Relaxed structures: I41/amd TaBO4(110) on Cmcm SnSe(010)

3 cells of TaBO4(110) on 4 of SnSe(010), with [1-10] along [100]; the film is strained by +2.8% and −3.0% in the plane and +0.4% along its normal. The learned potential PET-MAD placed the film on the substrate, for up to three pairs of terminations. DFT then relaxed up to 6 Å on each side of the interface, with the rest of the substrate held and the rest of the film rigid, and the same atoms of each slab alone.

The interface (24 B, 96 O, 32 Se, 32 Sn and 24 Ta atoms), relaxed in r2SCAN+rVV10:
208
Lattice="0 8.5105 0 -8.4568 -4.2553 0 0 0 53.76" pbc="T T F"
Sn -7.536 -0.167 6.541
Sn -3.308 -0.167 6.541
Sn -7.536 4.089 6.541
Sn -3.308 4.089 6.541
Se -5.265 -2.199 6.787
Se -5.265 2.057 6.787
Se -1.036 2.057 6.787
Se -1.036 6.312 6.787
Se -7.384 -0.076 9.242
Se -3.156 -0.076 9.242
Se -7.384 4.179 9.242
Se -3.156 4.179 9.242
Sn -5.438 -2.316 9.49
Sn -5.438 1.939 9.49
Sn -1.209 1.94 9.49
Sn -1.209 6.195 9.49
Sn -7.4 -2.128 12.478
Sn -7.4 2.128 12.478
Sn -3.171 2.128 12.478
Sn -3.171 6.383 12.478
Se -5.285 0 12.724
Se -1.057 0 12.724
Se -5.285 4.255 12.724
Se -1.057 4.255 12.724
Se -7.4 -2.128 15.184
Se -7.4 2.128 15.184
Se -3.171 2.128 15.184
Se -3.171 6.383 15.184
Sn -5.285 0 15.43
Sn -1.057 0 15.43
Sn -5.285 4.255 15.43
Sn -1.057 4.255 15.43
Sn -7.4 0 18.347
Sn -3.171 0 18.347
Sn -7.4 4.255 18.347
Sn -3.171 4.255 18.347
Se -5.285 -2.128 18.593
Se -5.285 2.128 18.593
Se -1.057 2.128 18.593
Se -1.057 6.383 18.593
Se -7.4 0 21.052
Se -3.171 0 21.052
Se -7.4 4.255 21.052
Se -3.171 4.255 21.052
Sn -5.285 -2.128 21.299
Sn -5.285 2.128 21.299
Sn -1.057 2.128 21.299
Sn -1.057 6.383 21.299
Sn -3.007 6.771 24.205
Sn -7.21 -1.766 24.301
Sn -7.217 2.474 24.316
Sn -2.98 2.48 24.318
Se -0.86 4.379 24.37
Se -0.872 0.144 24.502
Se -5.106 0.162 24.467
Se -5.096 4.37 24.523
Se -2.988 6.526 26.878
Se -7.223 -2.023 27.03
Se -7.181 2.278 27.039
Se -2.948 2.265 27.069
Sn -0.917 4.586 27.09
Sn -5.038 0.337 27.194
Sn -0.839 0.298 27.203
Sn -5.097 4.599 27.205
O -3.476 0.205 30.004
O -5.817 1.327 30.011
O -6.329 4.462 30.025
O -0.64 4.492 29.995
O -3.003 5.595 30.019
O -0.189 1.385 30.053
B -4.644 0.764 30.743
B -1.834 5.034 30.742
B -7.479 -3.474 30.755
Ta -1.835 0.769 30.947
Ta -4.654 5.017 30.939
Ta -7.46 0.773 30.957
O -6.531 -2.631 31.647
O -5.583 -0.098 31.629
O -3.713 1.621 31.634
O -2.763 4.146 31.614
O -8.418 4.155 31.621
O -0.901 5.873 31.646
O -7.895 -0.58 32.309
O -2.259 -0.579 32.312
O -7.044 2.113 32.316
O -1.412 2.102 32.329
O -5.072 3.675 32.307
O -4.224 6.359 32.312
Ta -6.058 -1.362 33.088
B -3.243 -1.363 33.104
B -6.058 2.899 33.107
Ta -3.239 2.896 33.085
B -0.423 2.893 33.108
Ta -0.428 7.151 33.086
O -7.905 -2.124 33.885
O -4.216 -0.593 33.878
O -5.086 2.131 33.882
O -7.034 3.669 33.876
O -1.396 3.668 33.878
O -2.268 6.385 33.884
O -5.631 -2.721 34.502
O -6.489 0.005 34.499
O -0.852 0.004 34.499
O -8.45 1.535 34.501
O -2.815 1.535 34.502
O -3.67 4.26 34.498
Ta -7.47 -3.488 35.294
B -7.47 0.769 35.292
Ta -4.651 0.767 35.294
B -1.832 0.769 35.292
B -4.651 5.024 35.292
Ta -1.832 5.022 35.294
O -8.447 0.008 36.084
O -2.81 0.008 36.084
O -6.493 1.529 36.087
O -0.855 1.529 36.087
O -5.629 4.263 36.084
O -3.674 5.784 36.087
O -7.038 -2.12 36.702
O -5.084 -0.599 36.701
O -4.219 2.136 36.702
O -7.903 3.656 36.701
O -2.265 3.656 36.701
O -1.4 6.391 36.702
B -6.06 -1.361 37.496
Ta -3.24 -1.359 37.494
Ta -6.059 2.897 37.494
B -3.241 2.895 37.496
Ta -0.421 2.897 37.494
B -0.422 7.15 37.496
O -5.084 -2.138 38.284
O -7.036 -0.582 38.283
O -1.399 -0.582 38.283
O -7.903 2.118 38.284
O -2.265 2.118 38.284
O -4.218 3.673 38.283
O -8.447 -2.709 38.909
O -3.675 -0.01 38.908
O -5.628 1.546 38.909
O -6.494 4.246 38.908
O -0.856 4.246 38.908
O -2.809 5.802 38.909
B -7.47 -3.486 39.697
Ta -7.47 0.767 39.699
B -4.651 0.769 39.697
Ta -1.832 0.767 39.699
Ta -4.651 5.022 39.699
B -1.832 5.024 39.697
O -8.447 -4.247 40.49
O -6.493 -2.726 40.492
O -5.629 0.008 40.49
O -3.674 1.529 40.492
O -2.81 4.263 40.49
O -0.855 5.784 40.492
O -4.219 -2.12 41.107
O -7.903 -0.599 41.106
O -2.265 -0.599 41.106
O -7.038 2.135 41.107
O -1.4 2.135 41.107
O -5.084 3.656 41.106
Ta -6.059 -1.359 41.899
B -3.241 -1.361 41.901
B -6.06 2.895 41.901
Ta -3.24 2.897 41.899
B -0.422 2.895 41.901
Ta -0.421 7.152 41.899
O -7.898 -2.123 42.69
O -4.222 -0.595 42.689
O -5.079 2.132 42.69
O -7.041 3.66 42.689
O -1.403 3.66 42.689
O -2.26 6.387 42.69
O -5.627 -2.721 43.307
O -6.495 0.006 43.303
O -0.857 0.006 43.303
O -8.446 1.534 43.307
O -2.808 1.534 43.307
O -3.676 4.261 43.303
Ta -7.469 -3.487 44.107
B -7.468 0.77 44.079
Ta -4.65 0.768 44.107
B -1.83 0.77 44.079
B -4.649 5.025 44.079
Ta -1.831 5.023 44.107
O -8.443 -0.026 44.87
O -2.805 -0.026 44.87
O -6.492 1.563 44.872
O -0.854 1.563 44.872
O -5.624 4.229 44.87
O -3.673 5.818 44.872
O -6.976 -2.239 45.568
O -5.143 -0.491 45.554
O -4.157 2.017 45.568
O -7.962 3.764 45.554
O -2.324 3.764 45.554
O -1.339 6.272 45.568
Ta -3.23 -1.359 46.237
Ta -6.049 2.897 46.237
Ta -0.411 2.897 46.237
B -6.051 -1.356 46.465
B -3.232 2.899 46.465
B -0.413 7.154 46.465
O -4.856 -1.879 47.205
O -7.247 -0.823 47.197
O -7.675 2.376 47.205
O -2.038 2.376 47.205
O -4.429 3.432 47.197
O -1.61 7.687 47.197

The strained slab of I41/amd TaBO4(110) alone (24 B, 96 O and 24 Ta atoms), relaxed in r2SCAN+rVV10:
144
Lattice="0 8.5105 0 -8.4568 -4.2553 0 0 0 32" pbc="T T F"
O -1.418 1.235 7.133
O -6.317 0.736 7.295
O -3.032 5.49 7.637
O -3.974 -0.034 7.652
O -6.163 4.233 7.808
O -0.813 4.288 7.775
B -5.231 0.228 8.016
B -1.897 4.993 8.43
Ta -2.372 0.811 8.506
Ta -7.702 0.67 8.653
B -7.099 4.732 8.712
Ta -4.546 4.99 8.694
O -3.736 1.999 9.129
O -6.447 -2.635 9.25
O -8.267 4.255 9.222
O -0.912 5.991 9.178
O -5.75 -0.063 9.306
O -2.731 4.337 9.479
O -7.048 2.117 9.916
O -4.241 -2.079 9.966
O -7.962 -0.646 10.02
O -2.271 -0.579 9.979
O -1.44 2.048 9.989
O -5.074 3.759 10.126
Ta -0.407 7.206 10.702
Ta -6.072 -1.362 10.793
B -3.214 -1.352 10.776
B -0.489 2.788 10.775
B -6.054 2.862 10.781
Ta -3.208 2.873 10.772
O -7.892 -2.195 11.533
O -5.089 2.062 11.524
O -2.247 6.371 11.531
O -4.228 -0.608 11.564
O -7.045 3.617 11.566
O -1.395 3.591 11.609
O -0.002 5.776 12.136
O -5.629 -2.738 12.163
O -6.503 -0.023 12.177
O -0.847 -0.005 12.164
O -2.825 1.504 12.182
O -3.659 4.245 12.201
Ta -7.469 -3.5 12.966
B -7.468 0.757 12.965
Ta -4.65 0.756 12.966
B -1.831 0.757 12.965
B -4.649 5.012 12.965
Ta -1.831 5.011 12.966
O -8.446 -0.004 13.757
O -2.808 -0.004 13.757
O -6.492 1.517 13.759
O -0.854 1.517 13.759
O -5.627 4.252 13.757
O -3.673 5.772 13.759
O -7.036 -2.131 14.374
O -5.082 -0.611 14.373
O -4.217 2.124 14.374
O -7.901 3.645 14.373
O -2.264 3.645 14.373
O -1.398 6.379 14.374
B -6.059 -1.372 15.168
Ta -3.239 -1.37 15.167
Ta -6.058 2.885 15.167
B -3.24 2.883 15.168
Ta -0.42 2.885 15.167
B -0.421 7.138 15.168
O -5.082 -2.149 15.956
O -7.035 -0.594 15.956
O -1.397 -0.594 15.956
O -7.901 2.106 15.956
O -2.263 2.106 15.956
O -4.216 3.661 15.956
O -8.445 -2.721 16.582
O -3.674 -0.021 16.58
O -5.627 1.534 16.582
O -6.493 4.234 16.58
O -0.855 4.234 16.58
O -2.808 5.79 16.582
B -7.468 -3.498 17.37
Ta -7.469 0.755 17.372
B -4.649 0.757 17.37
Ta -1.831 0.755 17.372
Ta -4.65 5.011 17.372
B -1.831 5.012 17.37
O -6.492 -2.738 18.164
O -5.627 -0.004 18.162
O -3.673 1.517 18.164
O -8.446 4.252 18.162
O -2.808 4.252 18.162
O -0.854 5.772 18.164
O -7.901 -0.611 18.779
O -2.264 -0.611 18.779
O -7.036 2.124 18.779
O -1.398 2.124 18.779
O -5.082 3.645 18.779
O -4.217 6.379 18.779
Ta -6.058 -1.37 19.572
B -3.24 -1.372 19.573
B -6.059 2.883 19.573
Ta -3.239 2.885 19.572
B -0.421 2.883 19.573
Ta -0.42 7.14 19.572
O -7.896 -2.135 20.363
O -4.22 -0.607 20.361
O -5.077 2.12 20.363
O -7.039 3.648 20.361
O -1.401 3.648 20.361
O -2.258 6.375 20.363
O -5.625 -2.733 20.98
O -6.494 -0.006 20.975
O -0.856 -0.006 20.975
O -8.444 1.523 20.98
O -2.807 1.523 20.98
O -3.675 4.249 20.975
Ta -7.468 -3.499 21.779
B -7.467 0.758 21.752
Ta -4.649 0.756 21.779
B -1.829 0.758 21.752
B -4.648 5.013 21.752
Ta -1.83 5.011 21.779
O -8.441 -0.038 22.542
O -2.803 -0.038 22.542
O -6.491 1.551 22.544
O -0.853 1.551 22.544
O -5.622 4.218 22.542
O -3.672 5.806 22.544
O -6.975 -2.25 23.24
O -5.142 -0.503 23.227
O -4.156 2.005 23.24
O -7.961 3.752 23.227
O -2.323 3.752 23.227
O -1.337 6.26 23.24
Ta -3.229 -1.371 23.91
Ta -6.048 2.885 23.91
Ta -0.41 2.885 23.91
B -6.049 -1.368 24.138
B -3.23 2.887 24.138
B -0.411 7.142 24.138
O -4.855 -1.891 24.877
O -7.246 -0.835 24.87
O -7.674 2.364 24.877
O -2.036 2.364 24.877
O -4.427 3.42 24.87
O -1.608 7.675 24.87
